Relaxed structures from a DFT study of N on O's site in amorphous In-Zn oxide (In:Zn = 1:3)

They can include metastable forms and reference structures, such as a clean host or a free molecule. Learned potentials proposed many of the starting structures, and made any amorphous part.

A periodic cell (In18NO80Zn54, charge +1), relaxed in r2SCAN:
153
Lattice="12.4215 0 0 0 12.4215 0 0 0 12.4215" pbc="T T T"
O 5.951 5.46 0.104
Zn 7.359 4.141 0.157
O 3.351 7.241 0.192
Zn 4.824 11.218 0.178
O 10.49 6.575 0.307
Zn 1.417 6.936 0.33
O 1.698 4.82 0.539
O 5.986 0.46 0.567
Zn 0.565 2.311 0.604
Zn 10.527 4.565 0.594
In 3.88 5.028 0.579
O 0.856 10.213 0.616
O 12.073 0.438 0.837
O 5.548 9.358 0.858
In 4.17 1.515 0.961
N 8.203 10.975 1.077
O 9.727 11.36 1.054
In 1.698 12.03 1.439
O 2.159 1.681 1.573
O 4.794 3.395 1.594
O 11.722 3.409 1.611
O 8.764 4.327 1.623
O 7.874 7.21 1.631
Zn 11.125 7.457 1.866
O 3.812 11.792 1.878
Zn 7.288 0.05 2.023
O 9.058 1.317 2.009
Zn 6.32 6.056 1.997
O 0.591 6.939 2.048
In 4.185 8.229 1.974
In 7.42 9.203 2.079
Zn 11.189 1.211 2.413
In 0.673 4.846 2.436
Zn 0.73 9.319 2.385
O 4.447 6.213 2.482
O 11.252 9.193 2.7
Zn 8.837 5.864 2.855
Zn 10.089 10.726 2.868
Zn 8.519 2.922 2.957
O 2.525 8.717 3.096
O 1.223 11.172 3.344
Zn 5.027 3.034 3.403
Zn 2.093 2.248 3.489
O 2.397 4.222 3.452
O 10.423 6.574 3.524
O 5.935 8.649 3.581
Zn 4.497 12.296 3.602
O 8.661 9.623 3.741
O 0.258 1.675 3.814
O 6.484 12.062 3.754
O 10.746 12.235 3.835
O 7.149 5.771 3.871
O 6.879 2.506 3.952
O 3.832 1.599 4.085
Zn 3.833 5.51 4.147
Zn 2.699 10.333 4.234
O 12.378 4.596 4.474
Zn 1.734 7.755 4.647
In 10.177 8.461 4.593
Zn 0.211 12.288 4.558
Zn 9.39 0.684 4.73
O 9.595 2.679 4.684
Zn 6.183 10.329 4.691
Zn 11.59 2.878 4.84
Zn 6.761 4.232 4.951
O 4.818 4.146 5.065
Zn 11.518 6.147 5.134
In 7.033 7.536 5.092
O 12.289 7.996 5.144
O 4.321 10.966 5.056
Zn 6.612 0.977 5.226
Zn 1.725 4.505 5.348
O 2.632 6.313 5.577
Zn 3.961 2.542 5.888
O 9.001 7.102 5.873
O 2.175 9.303 5.946
O 8.249 0.289 6.17
O 7.11 9.48 6.204
O 10.411 9.761 6.225
O 2.153 2.944 6.279
In 0.092 9.665 6.442
O 0.386 11.763 6.395
O 5.616 6.901 6.596
O 5.379 1.482 6.731
O 7.344 3.887 6.747
Zn 3.611 10.413 6.75
O 11.268 2.459 6.793
In 9.214 2.954 6.802
In 8.758 10.757 6.937
Zn 3.663 7.462 6.955
O 11.754 5.883 7.054
Zn 11.614 0.602 7.319
Zn 6.445 5.447 7.59
Zn 1.107 6.006 7.783
In 9.671 6.5 7.763
Zn 11.687 4.042 7.921
O 4.509 9.107 7.891
Zn 1.708 2.542 8.076
In 6.46 8.446 8.082
In 6.535 2.457 8.235
O 10.267 11.843 8.216
Zn 4.356 0.625 8.277
O 9.817 4.448 8.308
O 3.202 11.53 8.316
O 7.664 6.753 8.533
O 2.432 7.111 8.48
O 0.353 9.781 8.512
Zn 1.276 11.678 8.483
O 0.572 1.073 8.632
O 8.561 2.16 8.672
O 0.953 4.285 8.774
O 7.877 9.976 8.797
O 3.375 2.147 9
O 5.902 4.285 9.131
Zn 9.329 0.553 9.434
O 6.024 0.73 9.386
O 10.521 7.515 9.354
Zn 1.031 8.299 9.505
Zn 3.981 10.126 9.517
Zn 11.285 10.665 9.464
Zn 9.179 8.754 9.847
Zn 6.834 11.404 9.786
Zn 4.26 3.633 9.982
O 5.473 7.436 10.086
In 9.411 3.586 10.255
Zn 6.683 5.891 10.323
In 3.431 7.112 10.446
O 2.6 9.127 10.438
Zn 12.3 1.135 10.484
O 0.244 11.616 10.58
Zn 2.858 1.334 10.749
O 10.433 1.645 10.77
O 3.249 5.036 10.793
O 5.415 10.508 10.757
In 1.074 4.506 10.893
Zn 11.179 6.523 10.869
O 0.757 6.827 10.867
O 8.3 12.17 10.877
O 10.391 9.995 11.015
O 11.234 4.502 11.088
O 8.346 5.262 11.115
O 1.208 2.39 11.202
Zn 6.29 1.43 11.268
Zn 1.791 10.618 11.327
O 4.501 2.308 11.444
O 7.956 8.503 11.367
Zn 6.016 8.729 11.461
O 7.909 2.535 11.642
Zn 8.592 10.373 11.716
O 2.965 12.131 11.817
Zn 8.611 6.894 12.263
Zn 11.567 11.008 12.326
In 9.229 0.964 12.393

A periodic cell (In18NO80Zn54, charge +1), relaxed in HSE06:
153
Lattice="12.4215 0 0 0 12.4215 0 0 0 12.4215" pbc="T T T"
O 5.95 5.441 0.112
Zn 7.383 4.148 0.158
O 3.353 7.237 0.186
Zn 4.82 11.224 0.173
O 10.49 6.595 0.309
Zn 1.423 6.919 0.32
O 1.721 4.82 0.534
O 5.978 0.47 0.56
Zn 0.547 2.305 0.615
Zn 10.533 4.587 0.593
In 3.887 5.024 0.573
O 0.865 10.224 0.616
O 12.071 0.433 0.841
O 5.528 9.353 0.87
In 4.164 1.515 0.957
N 8.206 10.962 1.093
O 9.689 11.334 1.078
In 1.706 12.035 1.422
O 2.155 1.673 1.56
O 4.758 3.387 1.6
O 11.744 3.455 1.602
O 8.768 4.331 1.632
O 7.865 7.216 1.626
Zn 11.138 7.449 1.89
O 3.813 11.825 1.871
Zn 7.268 0.036 2.015
O 9.069 1.315 1.978
Zn 6.318 6.062 2.001
O 0.593 6.918 2.035
In 4.167 8.222 1.963
In 7.412 9.198 2.079
Zn 11.174 1.149 2.418
In 0.688 4.85 2.432
Zn 0.736 9.346 2.385
O 4.446 6.222 2.467
O 11.271 9.186 2.726
Zn 8.835 5.879 2.849
Zn 10.085 10.699 2.881
Zn 8.533 2.906 2.95
O 2.526 8.713 3.095
O 1.237 11.196 3.324
Zn 5.033 3.013 3.401
O 2.39 4.219 3.449
Zn 2.088 2.243 3.47
O 10.415 6.58 3.542
O 5.95 8.64 3.582
Zn 4.494 12.295 3.607
O 8.665 9.575 3.732
O 0.243 1.673 3.806
O 6.479 12.062 3.756
O 6.888 2.505 3.947
O 7.157 5.781 3.879
O 10.731 12.213 3.854
O 3.823 1.597 4.089
Zn 3.833 5.507 4.128
Zn 2.691 10.334 4.225
O 12.384 4.604 4.473
Zn 0.21 12.284 4.545
In 10.18 8.452 4.606
O 9.595 2.672 4.698
Zn 1.737 7.78 4.686
Zn 6.177 10.32 4.686
Zn 9.396 0.687 4.755
Zn 11.593 2.886 4.834
Zn 6.76 4.23 4.944
O 4.822 4.147 5.041
O 4.319 10.953 5.047
Zn 11.531 6.147 5.145
In 7.051 7.541 5.087
Zn 6.615 0.976 5.229
O 12.28 7.999 5.173
Zn 1.732 4.512 5.336
O 2.656 6.323 5.566
Zn 3.961 2.556 5.877
O 9.006 7.106 5.894
O 2.129 9.355 5.929
O 8.237 0.247 6.165
O 7.116 9.47 6.201
O 10.398 9.766 6.22
O 2.166 2.977 6.303
In 0.065 9.678 6.445
O 0.361 11.771 6.39
O 5.65 6.886 6.591
O 5.385 1.502 6.735
O 7.356 3.887 6.738
Zn 3.617 10.375 6.738
O 11.259 2.471 6.797
In 9.223 2.985 6.806
In 8.754 10.748 6.942
Zn 3.708 7.387 6.976
O 11.758 5.883 7.072
Zn 11.6 0.611 7.332
Zn 6.481 5.444 7.603
Zn 1.1 5.991 7.838
In 9.673 6.506 7.774
Zn 11.68 4.048 7.926
O 4.521 9.075 7.879
Zn 1.712 2.545 8.088
In 6.474 8.445 8.062
In 6.548 2.459 8.225
O 10.256 11.848 8.221
Zn 4.366 0.633 8.279
O 9.808 4.46 8.316
O 3.228 11.52 8.294
Zn 1.301 11.686 8.396
O 7.666 6.768 8.541
O 2.445 7.099 8.487
O 0.358 9.794 8.501
O 0.578 1.061 8.628
O 8.565 2.175 8.655
O 0.938 4.274 8.803
O 7.867 9.978 8.785
O 3.372 2.137 9.011
O 5.905 4.269 9.124
Zn 9.319 0.566 9.434
O 6.039 0.746 9.38
O 10.506 7.515 9.356
Zn 1.057 8.315 9.495
Zn 3.988 10.106 9.5
Zn 11.296 10.681 9.465
Zn 6.829 11.409 9.79
Zn 9.17 8.757 9.855
Zn 4.259 3.63 9.979
O 5.458 7.427 10.099
In 9.411 3.594 10.256
Zn 6.673 5.888 10.332
O 2.607 9.125 10.44
Zn 12.294 1.131 10.476
In 3.431 7.104 10.454
O 0.226 11.617 10.601
O 5.413 10.505 10.75
Zn 2.842 1.347 10.765
O 10.422 1.653 10.773
O 3.248 5.036 10.79
In 1.075 4.5 10.909
Zn 11.187 6.528 10.871
O 0.761 6.819 10.853
O 8.299 12.17 10.882
O 10.382 10.003 11.007
O 11.227 4.506 11.083
O 8.346 5.264 11.113
O 1.187 2.393 11.209
Zn 6.278 1.445 11.266
Zn 1.785 10.626 11.317
O 7.949 8.509 11.371
O 4.488 2.31 11.452
Zn 6.01 8.733 11.463
O 7.912 2.54 11.627
Zn 8.593 10.376 11.725
O 2.962 12.129 11.816
Zn 8.614 6.904 12.266
Zn 11.571 11.012 12.317
In 9.209 0.971 12.377

A periodic cell (In18NO80Zn54, net moment 1 μB), relaxed in r2SCAN:
153
Lattice="12.4215 0 0 0 12.4215 0 0 0 12.4215" pbc="T T T"
In 9.218 1.065 -0.001
Zn 7.349 4.152 0.129
O 3.275 7.181 0.191
Zn 4.848 11.197 0.207
O 10.432 6.593 0.281
Zn 1.353 6.929 0.286
O 6.069 0.405 0.558
Zn 0.832 2.552 0.649
Zn 10.515 4.572 0.596
O 1.627 4.727 0.571
In 3.807 4.974 0.577
O 0.986 10.249 0.614
O 10.242 11.732 0.586
O 0.005 0.668 0.779
O 5.378 9.292 0.812
In 4.343 1.543 1.025
In 1.822 12.124 1.435
O 7.687 7.049 1.495
O 2.359 1.794 1.625
O 11.72 3.42 1.645
O 8.748 4.307 1.581
N 8.216 10.719 1.586
O 4.915 3.454 1.659
Zn 11.07 7.538 1.794
O 3.897 11.855 1.929
O 8.869 1.279 2.047
Zn 6.214 5.871 1.971
O 0.52 6.977 1.974
In 4.057 8.177 2.008
In 7.175 8.992 2.067
Zn 7.293 12.363 2.082
Zn 11.423 1.299 2.319
Zn 0.657 9.422 2.382
Zn 9.985 10.907 2.396
In 0.564 4.94 2.517
O 4.364 6.145 2.452
O 11.133 9.315 2.603
Zn 8.796 5.921 2.775
Zn 8.473 2.946 2.946
O 2.394 8.701 3.117
O 1.231 11.227 3.3
O 10.427 6.57 3.403
Zn 2.127 2.3 3.538
Zn 5.039 3.037 3.474
O 2.307 4.282 3.496
O 5.635 8.613 3.574
O 10.769 12.251 3.578
Zn 4.497 12.327 3.695
O 7.137 5.72 3.838
O 8.29 8.791 3.832
O 0.305 1.71 3.858
O 6.472 12.01 3.852
O 6.874 2.508 4.011
O 3.84 1.632 4.174
Zn 3.798 5.503 4.166
Zn 2.653 10.326 4.225
Zn 9.39 0.705 4.467
In 10.198 8.534 4.464
Zn 0.141 12.278 4.509
O 9.603 2.699 4.632
O 12.292 4.682 4.555
Zn 1.658 7.761 4.716
Zn 6.036 10.231 4.704
Zn 11.57 2.907 4.82
Zn 6.772 4.245 4.995
In 7.145 7.523 5.037
O 4.815 4.18 5.108
O 12.2 8.013 5.133
O 4.235 10.975 5.097
Zn 11.243 6.163 5.217
Zn 6.643 0.971 5.262
Zn 1.646 4.543 5.395
O 2.634 6.342 5.601
O 9.216 6.961 5.878
O 2.064 9.35 5.931
Zn 3.979 2.582 5.964
O 10.344 9.935 6.017
O 8.396 0.41 6.089
O 7.096 9.55 6.224
O 2.179 3.022 6.341
In 12.42 9.716 6.411
O 0.33 11.8 6.354
O 5.708 6.892 6.551
O 5.393 1.467 6.762
O 11.263 2.442 6.766
In 9.185 2.788 6.769
O 7.358 3.838 6.775
Zn 3.512 10.367 6.769
In 8.734 10.836 6.932
Zn 3.744 7.377 6.957
O 11.781 5.897 7.111
Zn 11.605 0.606 7.34
Zn 6.508 5.437 7.592
Zn 1.131 5.994 7.794
In 9.669 6.46 7.837
O 4.509 9.061 7.846
Zn 11.678 4.028 7.868
In 6.494 8.458 8.037
Zn 1.72 2.527 8.115
Zn 4.38 0.578 8.297
In 6.537 2.444 8.279
O 9.804 4.385 8.286
O 3.191 11.503 8.338
O 10.256 11.834 8.252
O 7.655 6.758 8.542
O 2.485 7.071 8.486
O 0.326 9.76 8.473
Zn 1.273 11.69 8.555
O 0.554 1.085 8.656
O 8.557 2.084 8.69
O 0.935 4.266 8.762
O 7.894 9.98 8.793
O 3.408 2.115 9.019
O 5.879 4.285 9.125
O 6.05 0.683 9.395
O 10.444 7.542 9.397
Zn 9.325 0.501 9.536
Zn 1.057 8.29 9.453
Zn 4.025 10.076 9.482
Zn 11.295 10.642 9.465
Zn 9.158 8.856 9.939
Zn 6.897 11.349 9.874
Zn 4.259 3.621 10.005
O 5.486 7.455 10.099
In 9.422 3.582 10.226
Zn 6.593 5.836 10.37
O 2.615 9.097 10.4
In 3.455 7.092 10.463
O 0.367 11.609 10.518
Zn 12.339 1.165 10.562
O 5.402 10.503 10.748
Zn 2.917 1.342 10.799
O 10.455 1.671 10.768
O 3.209 5.013 10.794
O 0.733 6.818 10.827
In 1.04 4.526 10.853
Zn 11.149 6.546 10.865
O 10.471 9.926 11.011
O 8.29 12.108 11
O 11.225 4.518 11.1
O 8.329 5.271 11.08
O 1.285 2.429 11.173
Zn 6.33 1.371 11.253
Zn 1.936 10.605 11.337
O 4.561 2.314 11.483
O 8.003 8.695 11.534
Zn 6.054 8.757 11.454
O 7.905 2.556 11.59
O 3.04 12.134 11.851
Zn 8.899 10.467 12.13
Zn 8.568 6.921 12.184
Zn 11.812 11.06 12.212
O 5.853 5.376 12.394

A periodic cell (In18NO80Zn54, net moment 1 μB), relaxed in HSE06:
153
Lattice="12.4215 0 0 0 12.4215 0 0 0 12.4215" pbc="T T T"
Zn 7.385 4.141 0.132
O 3.276 7.169 0.192
Zn 4.838 11.197 0.204
O 10.433 6.606 0.286
Zn 1.36 6.9 0.288
O 10.169 11.685 0.543
O 6.064 0.402 0.555
Zn 0.828 2.532 0.639
Zn 10.519 4.585 0.605
O 1.643 4.72 0.565
In 3.81 4.965 0.581
O 0.972 10.277 0.612
O 0.008 0.662 0.795
O 5.356 9.284 0.813
In 4.343 1.541 1.018
In 1.827 12.135 1.424
O 7.661 7.046 1.478
O 2.366 1.794 1.612
O 11.734 3.432 1.646
O 8.755 4.316 1.598
O 4.886 3.44 1.668
Zn 11.093 7.528 1.816
N 8.192 10.717 1.762
O 3.895 11.886 1.925
O 8.851 1.288 2.004
Zn 6.21 5.851 1.977
O 0.522 6.936 1.973
In 4.045 8.168 2.003
In 7.144 8.964 2.062
Zn 7.267 12.404 2.101
Zn 11.456 1.316 2.332
O 4.363 6.148 2.44
Zn 0.66 9.465 2.378
Zn 10.04 10.926 2.376
In 0.576 4.922 2.514
O 11.145 9.316 2.618
Zn 8.786 5.945 2.773
Zn 8.493 2.929 2.948
O 2.386 8.698 3.102
O 1.251 11.249 3.292
O 10.414 6.588 3.415
Zn 2.142 2.305 3.518
Zn 5.051 3.016 3.479
O 2.306 4.286 3.493
O 5.627 8.609 3.565
O 10.775 12.283 3.575
Zn 4.478 12.325 3.706
O 7.137 5.724 3.841
O 8.285 8.746 3.812
O 0.318 1.73 3.875
O 6.447 12.026 3.87
O 6.887 2.51 4.015
O 3.836 1.633 4.187
Zn 3.8 5.505 4.156
Zn 2.645 10.313 4.222
Zn 9.412 0.699 4.513
O 12.292 4.692 4.547
In 10.187 8.534 4.461
Zn 0.157 12.292 4.498
O 9.606 2.692 4.655
Zn 1.648 7.773 4.722
Zn 6.03 10.231 4.692
Zn 11.577 2.921 4.837
Zn 6.771 4.244 4.996
In 7.149 7.516 5.033
O 4.821 4.184 5.089
O 12.187 8.026 5.141
O 4.226 10.958 5.092
Zn 11.255 6.176 5.222
Zn 6.647 0.974 5.276
Zn 1.648 4.557 5.381
O 2.643 6.356 5.585
O 9.218 6.959 5.89
O 2.041 9.367 5.923
Zn 3.978 2.605 5.959
O 10.333 9.929 6.009
O 8.385 0.367 6.092
O 7.106 9.541 6.205
O 0.303 11.796 6.342
O 2.192 3.071 6.37
In 12.404 9.722 6.406
O 5.724 6.883 6.543
O 5.396 1.494 6.772
O 11.251 2.455 6.779
In 9.194 2.834 6.78
O 7.368 3.853 6.777
Zn 3.512 10.345 6.765
In 8.736 10.824 6.928
Zn 3.757 7.345 6.963
O 11.791 5.895 7.12
Zn 11.595 0.608 7.34
Zn 6.527 5.446 7.618
Zn 1.131 5.978 7.838
In 9.663 6.461 7.835
O 4.522 9.043 7.84
Zn 11.673 4.04 7.879
In 6.504 8.462 7.999
Zn 1.729 2.538 8.128
O 10.245 11.838 8.25
Zn 4.387 0.586 8.299
In 6.545 2.45 8.273
O 9.799 4.397 8.302
O 3.208 11.497 8.327
O 7.655 6.789 8.535
O 2.493 7.063 8.498
O 0.338 9.759 8.453
Zn 1.287 11.692 8.525
O 0.561 1.081 8.632
O 8.557 2.103 8.672
O 0.922 4.259 8.792
O 7.886 9.976 8.771
O 3.406 2.106 9.031
O 5.877 4.271 9.126
O 6.063 0.696 9.386
O 10.421 7.51 9.4
Zn 11.313 10.653 9.446
Zn 9.311 0.515 9.524
Zn 1.076 8.301 9.451
Zn 4.023 10.058 9.473
Zn 9.153 8.845 9.929
Zn 6.884 11.346 9.857
Zn 4.256 3.611 10.013
O 5.471 7.431 10.132
In 9.423 3.589 10.234
Zn 6.553 5.804 10.413
O 2.62 9.093 10.41
Zn 12.338 1.174 10.528
In 3.448 7.084 10.476
O 0.371 11.621 10.505
O 5.402 10.496 10.736
Zn 2.913 1.341 10.812
O 10.45 1.671 10.755
O 3.212 5.01 10.799
O 0.737 6.804 10.823
In 1.044 4.521 10.868
Zn 11.157 6.543 10.872
O 10.501 9.894 10.961
O 8.273 12.107 10.988
O 11.22 4.51 11.109
O 8.322 5.275 11.079
O 1.277 2.429 11.165
Zn 6.339 1.369 11.254
Zn 1.917 10.604 11.339
O 4.564 2.3 11.486
Zn 6.046 8.758 11.452
O 7.928 2.549 11.578
O 8.004 8.726 11.562
O 3.04 12.122 11.849
Zn 8.922 10.458 12.056
Zn 8.575 6.928 12.187
Zn 11.8 11.112 12.205
In 9.23 1.049 12.404
O 5.853 5.329 12.408

A periodic cell (In18NO80Zn54, charge -1), relaxed in r2SCAN:
153
Lattice="12.4215 0 0 0 12.4215 0 0 0 12.4215" pbc="T T T"
In 9.201 1.033 0.113
Zn 7.307 4.178 0.103
O 3.186 7.333 0.144
Zn 1.241 7.694 0.188
O 10.347 6.61 0.274
Zn 4.819 11.152 0.254
O 0.829 9.748 0.439
In 3.763 5.239 0.524
O 5.926 0.395 0.646
O 1.781 4.541 0.596
Zn 10.537 4.597 0.632
O 0.408 0.687 0.72
Zn 1 2.59 0.72
O 5.37 9.241 0.763
O 10.519 11.987 0.793
In 4.6 1.946 1.006
O 7.561 6.982 1.504
N 8.145 10.644 1.482
In 2.069 12.138 1.455
O 11.819 3.525 1.588
O 8.717 4.311 1.566
O 2.675 1.773 1.662
O 5.184 3.763 1.802
O 0.5 6.982 1.825
Zn 11.047 7.495 1.806
Zn 6.136 5.738 2.038
In 4.008 8.317 2.033
In 7.128 8.966 2.088
O 3.832 11.252 2.118
Zn 7.211 12.214 2.11
Zn 11.592 0.744 2.167
O 8.653 1.209 2.161
Zn 9.874 10.825 2.332
In 0.665 5.003 2.432
O 4.295 6.264 2.438
Zn 0.571 9.464 2.417
O 11.066 9.28 2.617
Zn 8.737 5.936 2.775
Zn 8.383 2.98 2.925
O 2.295 8.687 3.131
O 1.156 11.247 3.214
O 10.388 6.542 3.411
Zn 2.12 2.281 3.534
O 2.349 4.252 3.501
Zn 5.004 3.043 3.56
O 5.583 8.647 3.608
O 10.722 12.118 3.628
Zn 4.459 12.317 3.633
O 0.307 1.639 3.753
O 8.266 8.727 3.833
O 7.096 5.715 3.88
O 6.403 12.008 3.898
O 6.839 2.527 4.071
Zn 2.644 10.354 4.138
Zn 9.293 0.767 4.233
O 3.837 1.615 4.207
Zn 3.792 5.534 4.151
O 12.326 4.667 4.479
In 10.159 8.501 4.494
Zn 0.101 12.261 4.535
O 9.58 2.737 4.567
Zn 11.534 2.894 4.621
Zn 1.625 7.775 4.75
Zn 5.936 10.243 4.751
Zn 6.753 4.254 5.05
In 7.114 7.528 5.061
O 12.159 8.001 5.149
O 4.154 11.028 5.125
O 4.78 4.215 5.161
Zn 11.253 6.114 5.176
Zn 6.611 0.97 5.284
Zn 1.633 4.517 5.383
O 2.62 6.348 5.587
O 9.17 6.949 5.899
O 1.993 9.4 5.899
O 8.422 0.465 6.017
Zn 3.948 2.603 6.016
O 10.299 9.906 6.052
O 7.061 9.584 6.227
O 2.159 3.045 6.419
In 12.37 9.735 6.408
O 0.294 11.821 6.37
O 5.682 6.903 6.571
O 11.265 2.441 6.671
In 9.179 2.703 6.721
O 5.373 1.492 6.788
O 7.385 3.83 6.802
Zn 3.417 10.4 6.77
Zn 3.715 7.391 6.946
In 8.708 10.89 6.9
O 11.756 5.851 7.068
Zn 11.578 0.641 7.353
Zn 6.511 5.443 7.59
Zn 11.666 3.98 7.83
Zn 1.088 5.963 7.805
In 9.664 6.418 7.837
O 4.463 9.095 7.814
In 6.453 8.471 8.041
Zn 1.683 2.538 8.208
Zn 4.352 0.594 8.305
In 6.541 2.451 8.302
O 9.81 4.351 8.305
O 10.203 11.878 8.262
O 2.405 7.117 8.435
O 3.136 11.537 8.352
O 7.645 6.772 8.545
O 0.247 9.81 8.475
Zn 1.218 11.71 8.593
O 0.489 1.093 8.719
O 8.558 2.073 8.705
O 0.879 4.279 8.816
O 7.888 9.99 8.768
O 3.388 2.11 9.07
O 5.839 4.29 9.089
O 6.045 0.654 9.373
O 10.457 7.55 9.374
Zn 0.971 8.318 9.41
Zn 4.002 10.112 9.471
Zn 11.217 10.681 9.472
Zn 9.317 0.517 9.608
Zn 6.883 11.318 9.828
Zn 9.113 8.8 9.904
Zn 4.221 3.67 9.998
O 5.415 7.47 10.006
In 9.441 3.566 10.256
Zn 6.546 5.849 10.338
O 2.551 9.153 10.337
In 3.376 7.157 10.401
O 0.291 11.582 10.577
Zn 12.356 1.153 10.706
O 3.165 5.088 10.731
O 5.394 10.499 10.731
O 10.443 1.662 10.85
O 0.691 6.917 10.828
Zn 2.951 1.34 10.885
In 1.026 4.575 10.928
Zn 11.121 6.564 10.883
O 8.29 5.231 11.049
O 10.317 10.009 11.019
O 11.229 4.551 11.112
O 8.2 12.162 11.053
Zn 6.409 1.243 11.247
O 1.333 2.446 11.173
O 4.658 2.336 11.419
O 7.924 8.577 11.428
Zn 5.989 8.711 11.421
Zn 1.854 10.614 11.36
O 7.89 2.516 11.678
O 3.067 12.052 11.884
Zn 8.711 10.419 12.095
O 5.782 5.392 12.244
Zn 8.479 6.874 12.203
Zn 11.701 10.863 12.224

A periodic cell (In18NO80Zn54, charge -1), relaxed in HSE06:
153
Lattice="12.4215 0 0 0 12.4215 0 0 0 12.4215" pbc="T T T"
In 9.2 1.021 0.094
Zn 7.323 4.172 0.104
O 3.189 7.324 0.14
Zn 1.242 7.676 0.188
O 10.351 6.622 0.28
Zn 4.812 11.156 0.266
O 0.806 9.722 0.422
In 3.766 5.244 0.518
O 1.8 4.541 0.589
Zn 10.537 4.611 0.634
O 5.913 0.408 0.653
O 0.411 0.677 0.742
Zn 0.988 2.583 0.72
O 5.356 9.242 0.774
O 10.513 11.98 0.772
In 4.594 1.954 0.995
O 7.555 6.992 1.508
N 8.136 10.635 1.484
In 2.08 12.165 1.464
O 11.833 3.549 1.583
O 8.717 4.317 1.579
O 2.682 1.784 1.658
O 5.183 3.744 1.802
O 0.506 6.956 1.824
Zn 11.063 7.485 1.829
Zn 6.139 5.741 2.042
In 4.015 8.301 2.034
O 8.668 1.207 2.131
In 7.127 8.967 2.091
O 3.824 11.28 2.128
Zn 7.215 12.219 2.107
Zn 11.582 0.718 2.166
Zn 9.873 10.816 2.321
In 0.681 4.995 2.427
O 4.297 6.26 2.424
Zn 0.573 9.489 2.401
O 11.07 9.278 2.629
Zn 8.733 5.947 2.777
Zn 8.401 2.959 2.921
O 2.303 8.688 3.112
O 1.162 11.255 3.202
O 10.377 6.557 3.43
Zn 2.126 2.285 3.533
O 2.347 4.256 3.498
Zn 5.022 3.034 3.563
O 5.592 8.64 3.596
O 10.717 12.114 3.625
Zn 4.471 12.317 3.652
O 0.309 1.644 3.76
O 8.268 8.72 3.834
O 7.099 5.722 3.887
O 6.411 12.012 3.902
O 6.855 2.525 4.075
Zn 3.796 5.536 4.142
Zn 2.651 10.352 4.118
O 3.84 1.618 4.206
Zn 9.305 0.758 4.263
O 12.329 4.674 4.474
In 10.155 8.502 4.499
Zn 0.106 12.263 4.525
O 9.585 2.722 4.582
Zn 11.542 2.901 4.632
Zn 5.946 10.236 4.74
Zn 1.624 7.798 4.752
Zn 6.756 4.252 5.046
O 4.788 4.219 5.146
In 7.129 7.526 5.061
O 4.161 11.01 5.118
Zn 11.275 6.127 5.183
O 12.154 8.013 5.159
Zn 6.619 0.972 5.292
Zn 1.64 4.536 5.373
O 2.631 6.365 5.567
O 9.168 6.959 5.917
O 1.973 9.428 5.883
O 8.418 0.44 6.028
Zn 3.95 2.619 6.005
O 10.292 9.903 6.052
O 7.071 9.576 6.222
O 2.17 3.08 6.432
In 12.358 9.741 6.406
O 0.269 11.817 6.361
O 5.702 6.898 6.563
O 11.249 2.448 6.688
In 9.18 2.722 6.726
O 5.375 1.509 6.795
O 7.394 3.835 6.8
Zn 3.421 10.384 6.761
Zn 3.728 7.363 6.949
In 8.709 10.879 6.9
O 11.762 5.853 7.082
Zn 11.569 0.64 7.355
Zn 6.527 5.447 7.604
Zn 11.653 3.991 7.841
In 9.66 6.423 7.841
O 4.474 9.079 7.805
Zn 1.081 5.947 7.859
In 6.459 8.471 8.017
Zn 1.687 2.541 8.209
Zn 4.357 0.601 8.312
In 6.545 2.456 8.294
O 9.8 4.365 8.319
O 3.15 11.53 8.341
O 10.189 11.879 8.265
O 2.411 7.109 8.442
O 7.642 6.791 8.545
O 0.245 9.806 8.462
Zn 1.228 11.704 8.575
O 0.495 1.083 8.706
O 8.553 2.091 8.691
O 0.863 4.265 8.841
O 7.871 9.994 8.752
O 3.38 2.101 9.08
O 5.838 4.278 9.084
O 6.055 0.669 9.368
O 10.435 7.539 9.378
Zn 0.993 8.329 9.409
Zn 4.003 10.095 9.46
Zn 11.22 10.685 9.462
Zn 9.301 0.534 9.598
Zn 6.873 11.318 9.828
Zn 9.093 8.796 9.905
Zn 4.219 3.664 9.998
O 5.399 7.461 10.022
In 9.438 3.576 10.26
O 2.558 9.148 10.345
Zn 6.529 5.842 10.354
In 3.373 7.148 10.407
O 0.292 11.58 10.568
Zn 12.347 1.153 10.678
O 3.161 5.087 10.727
O 5.386 10.5 10.727
O 10.433 1.67 10.841
O 0.692 6.906 10.819
Zn 2.939 1.342 10.897
In 1.027 4.569 10.943
Zn 11.125 6.562 10.885
O 10.302 10.013 10.998
O 8.192 12.166 11.047
O 11.226 4.548 11.115
O 8.285 5.23 11.052
Zn 6.409 1.246 11.25
O 1.315 2.442 11.179
O 4.651 2.33 11.42
O 7.913 8.575 11.431
Zn 5.98 8.718 11.424
Zn 1.845 10.606 11.374
O 7.903 2.513 11.669
O 3.053 12.046 11.897
Zn 8.701 10.416 12.093
Zn 8.483 6.879 12.214
Zn 11.69 10.85 12.202
O 5.779 5.375 12.258
